Relaxed structures: P21/m MoTe2(001) on Im-3m Cs(110)

5 cells of MoTe2(001) on 4 of Cs(110), with [100] along [001]; the film is strained by −0.4% and −2.7% in the plane and +2.7% along its normal. The learned potential PET-MAD placed the film on the substrate, for up to three pairs of terminations. DFT then relaxed up to 6 Å on each side of the interface, with the rest of the substrate held and the rest of the film rigid, and the same atoms of each slab alone.

The interface (12 Cs, 20 Mo and 40 Te atoms), relaxed in r2SCAN+rVV10:
72
Lattice="3.5568 5.0301 0 -14.2272 10.0602 0 0 0 35.84" pbc="T T F"
Cs -7.112 5.029 6.581
Cs -1.777 5.029 6.581
Cs -14.226 10.059 6.581
Cs -8.891 10.059 6.581
Cs -3.557 2.515 10.93
Cs 1.778 2.515 10.93
Cs -10.67 7.545 10.93
Cs -5.335 7.545 10.93
Cs -0.53 0.673 15.246
Cs -9.849 10.26 15.335
Cs -3.168 4.879 15.369
Cs -7.25 6.485 15.402
Te -4.997 9.139 17.912
Te -2.115 7.222 17.985
Te -10.744 13.196 17.997
Te 0.654 5.152 18.059
Te -7.799 11.308 18.131
Te -5.364 5.629 18.5
Te 0.299 1.611 18.649
Te -8.229 7.721 18.64
Te -2.51 3.594 18.661
Te -11.158 9.69 18.661
Mo -3.224 8.709 19.921
Mo 2.485 4.648 20.008
Mo -0.41 6.7 19.999
Mo -5.91 10.616 19.958
Mo -9.071 12.822 20.038
Mo -3.122 5.904 20.125
Mo -5.851 7.844 20.105
Mo -0.21 3.841 20.217
Mo -8.869 9.99 20.189
Mo -11.66 11.925 20.218
Te -10.214 7.876 21.513
Te -1.654 1.874 21.597
Te -4.508 3.933 21.554
Te -7.285 5.913 21.565
Te -13.055 9.953 21.679
Te -1.351 5.381 22.132
Te -4.133 7.412 22.113
Te -6.989 9.384 22.063
Te 1.538 3.379 22.198
Te -9.881 11.436 22.203
Te -0.382 0.684 25.223
Te -3.227 2.696 25.223
Te -6.073 4.708 25.223
Te -8.918 6.721 25.223
Te -11.764 8.733 25.223
Te -0.02 4.22 25.79
Te -2.866 6.232 25.79
Te -5.711 8.244 25.79
Te -8.556 10.256 25.79
Te -11.402 12.268 25.79
Mo 1.381 6.197 27.192
Mo -1.464 8.209 27.192
Mo -4.309 10.221 27.192
Mo -7.155 12.233 27.192
Mo -10 14.245 27.192
Mo 0.537 1.987 27.4
Mo -2.309 3.999 27.4
Mo -5.154 6.011 27.4
Mo -8 8.023 27.4
Mo -10.845 10.035 27.4
Te 1.932 3.959 28.82
Te -0.913 5.971 28.82
Te -3.759 7.984 28.82
Te -6.604 9.995 28.82
Te -9.449 12.008 28.82
Te -1.258 2.466 29.367
Te -4.103 4.478 29.367
Te -6.948 6.49 29.367
Te -9.794 8.502 29.367
Te -12.639 10.514 29.367

The strained slab of P21/m MoTe2(001) alone (20 Mo and 40 Te atoms), relaxed in r2SCAN+rVV10:
60
Lattice="3.5568 5.0301 0 -14.2272 10.0602 0 0 0 25.6" pbc="T T F"
Te 0.62 5.108 7.142
Te -2.225 7.122 7.145
Te -5.072 9.133 7.142
Te -7.916 11.145 7.144
Te -10.762 13.157 7.143
Te 0.236 1.548 7.726
Te -2.61 3.56 7.726
Te -5.456 5.573 7.725
Te -8.3 7.585 7.727
Te -11.146 9.596 7.725
Mo 2.392 4.598 9.105
Mo -0.451 6.608 9.105
Mo -3.301 8.623 9.106
Mo -6.143 10.632 9.106
Mo -8.989 12.646 9.106
Mo -0.313 3.791 9.309
Mo -3.159 5.803 9.31
Mo -6.002 7.814 9.31
Mo -8.851 9.829 9.31
Mo -11.693 11.838 9.309
Te -1.713 1.809 10.683
Te -4.559 3.821 10.681
Te -7.404 5.833 10.684
Te -10.25 7.845 10.682
Te -13.095 9.857 10.682
Te 1.458 3.276 11.274
Te -1.388 5.288 11.275
Te -4.232 7.3 11.276
Te -7.08 9.312 11.274
Te -9.924 11.325 11.277
Te 2.983 5.421 14.29
Te 0.138 7.433 14.29
Te -2.708 9.445 14.29
Te -5.553 11.457 14.29
Te -8.399 13.47 14.29
Te -0.212 3.926 14.856
Te -3.057 5.939 14.856
Te -5.903 7.951 14.856
Te -8.748 9.963 14.856
Te -11.593 11.975 14.856
Mo 1.19 5.904 16.258
Mo -1.656 7.915 16.258
Mo -4.501 9.928 16.258
Mo -7.347 11.94 16.258
Mo -10.192 13.952 16.258
Mo 0.345 1.694 16.466
Mo -2.5 3.706 16.466
Mo -5.346 5.718 16.466
Mo -8.191 7.73 16.466
Mo -11.037 9.742 16.466
Te 1.741 3.666 17.886
Te -1.105 5.678 17.886
Te -3.95 7.69 17.886
Te -6.795 9.702 17.886
Te -9.641 11.714 17.886
Te -1.449 2.173 18.433
Te -4.295 4.185 18.433
Te -7.14 6.197 18.433
Te -9.985 8.209 18.433
Te -12.831 10.221 18.433

The interface (12 Cs, 20 Mo and 40 Te atoms), relaxed in r2SCAN+rVV10:
72
Lattice="3.5568 5.0301 0 -14.2272 10.0602 0 0 0 35.84" pbc="T T F"
Cs -7.112 5.029 6.59
Cs -1.777 5.029 6.59
Cs -14.226 10.059 6.59
Cs -8.891 10.059 6.59
Cs -3.557 2.515 10.939
Cs 1.778 2.515 10.939
Cs -10.67 7.545 10.939
Cs -5.335 7.545 10.939
Cs -4.371 10.34 15.285
Cs 2.116 4.659 15.445
Cs -2.272 5.86 15.399
Cs -9.224 11.442 15.417
Te 0.362 1.664 17.965
Te -11.097 9.642 18.035
Te -5.375 5.73 18.053
Te -8.221 7.721 18.115
Te -2.618 3.578 18.2
Te -10.675 13.237 18.554
Te 0.628 5.185 18.692
Te -2.21 7.284 18.727
Te -4.999 9.236 18.699
Te -7.808 11.218 18.718
Mo -1.323 2.023 20.019
Mo -10.039 8.209 20.049
Mo -12.872 10.189 19.972
Mo -4.478 4.278 20.098
Mo -7.138 6.162 20.063
Mo 1.295 2.908 20.158
Mo -10.198 11.034 20.173
Mo -1.711 5.015 20.251
Mo -4.487 7.017 20.274
Mo -7.261 8.965 20.269
Te 2.643 4.893 21.626
Te -0.177 7.003 21.565
Te -5.898 10.989 21.648
Te -8.794 12.994 21.602
Te -3.09 8.986 21.737
Te -0.524 3.453 22.128
Te -9.103 9.536 22.175
Te -11.95 11.481 22.163
Te -3.424 5.498 22.255
Te -6.255 7.475 22.256
Te 1.337 6.163 25.302
Te -1.509 8.175 25.302
Te -4.354 10.188 25.302
Te -7.2 12.2 25.302
Te -10.045 14.211 25.302
Te 0.969 2.62 25.867
Te -1.877 4.632 25.867
Te -4.722 6.644 25.867
Te -7.567 8.656 25.867
Te -10.413 10.668 25.867
Mo -0.427 0.649 27.273
Mo -3.272 2.661 27.273
Mo -6.118 4.673 27.273
Mo -8.963 6.685 27.273
Mo -11.808 8.697 27.273
Mo 0.423 4.856 27.474
Mo -2.422 6.868 27.474
Mo -5.268 8.88 27.474
Mo -8.113 10.892 27.474
Mo -10.958 12.904 27.474
Te -0.976 2.878 28.9
Te -3.821 4.89 28.9
Te -6.667 6.902 28.9
Te -9.512 8.914 28.9
Te -12.358 10.926 28.9
Te 2.214 4.369 29.442
Te -0.632 6.381 29.442
Te -3.477 8.393 29.442
Te -6.323 10.405 29.442
Te -9.168 12.417 29.442

The strained slab of P21/m MoTe2(001) alone (20 Mo and 40 Te atoms), relaxed in r2SCAN+rVV10:
60
Lattice="3.5568 5.0301 0 -14.2272 10.0602 0 0 0 25.6" pbc="T T F"
Te 0.231 1.564 7.126
Te -2.61 3.577 7.122
Te -5.459 5.587 7.127
Te -8.303 7.602 7.122
Te -11.147 9.612 7.125
Te 0.61 5.114 7.697
Te -2.235 7.128 7.689
Te -5.08 9.139 7.694
Te -7.926 11.151 7.694
Te -10.771 13.164 7.689
Mo -1.548 2.07 9.085
Mo -4.387 4.075 9.085
Mo -7.239 6.094 9.085
Mo -10.079 8.102 9.085
Mo -12.927 10.114 9.085
Mo 1.17 2.873 9.293
Mo -1.691 4.896 9.293
Mo -4.525 6.9 9.294
Mo -7.373 8.914 9.293
Mo -10.225 10.931 9.293
Te 2.564 4.861 10.67
Te -0.282 6.873 10.673
Te -3.127 8.885 10.669
Te -5.973 10.897 10.672
Te -8.818 12.909 10.671
Te -0.62 3.375 11.251
Te -3.471 5.383 11.26
Te -6.312 7.396 11.255
Te -9.16 9.411 11.254
Te -12.006 11.417 11.261
Te 0.871 5.499 14.284
Te -1.975 7.511 14.284
Te -4.82 9.523 14.284
Te -7.666 11.535 14.284
Te -10.511 13.547 14.284
Te 0.503 1.956 14.849
Te -2.342 3.968 14.849
Te -5.188 5.98 14.849
Te -8.033 7.992 14.849
Te -10.879 10.004 14.849
Mo 2.664 5.015 16.255
Mo -0.181 7.027 16.255
Mo -3.027 9.039 16.255
Mo -5.872 11.051 16.255
Mo -8.717 13.063 16.255
Mo -0.043 4.192 16.456
Mo -2.888 6.204 16.456
Mo -5.733 8.216 16.456
Mo -8.579 10.228 16.456
Mo -11.424 12.24 16.456
Te -1.442 2.214 17.882
Te -4.287 4.226 17.882
Te -7.133 6.238 17.882
Te -9.978 8.25 17.882
Te -12.824 10.262 17.882
Te 1.748 3.705 18.424
Te -1.098 5.717 18.424
Te -3.943 7.729 18.424
Te -6.789 9.741 18.424
Te -9.634 11.753 18.424
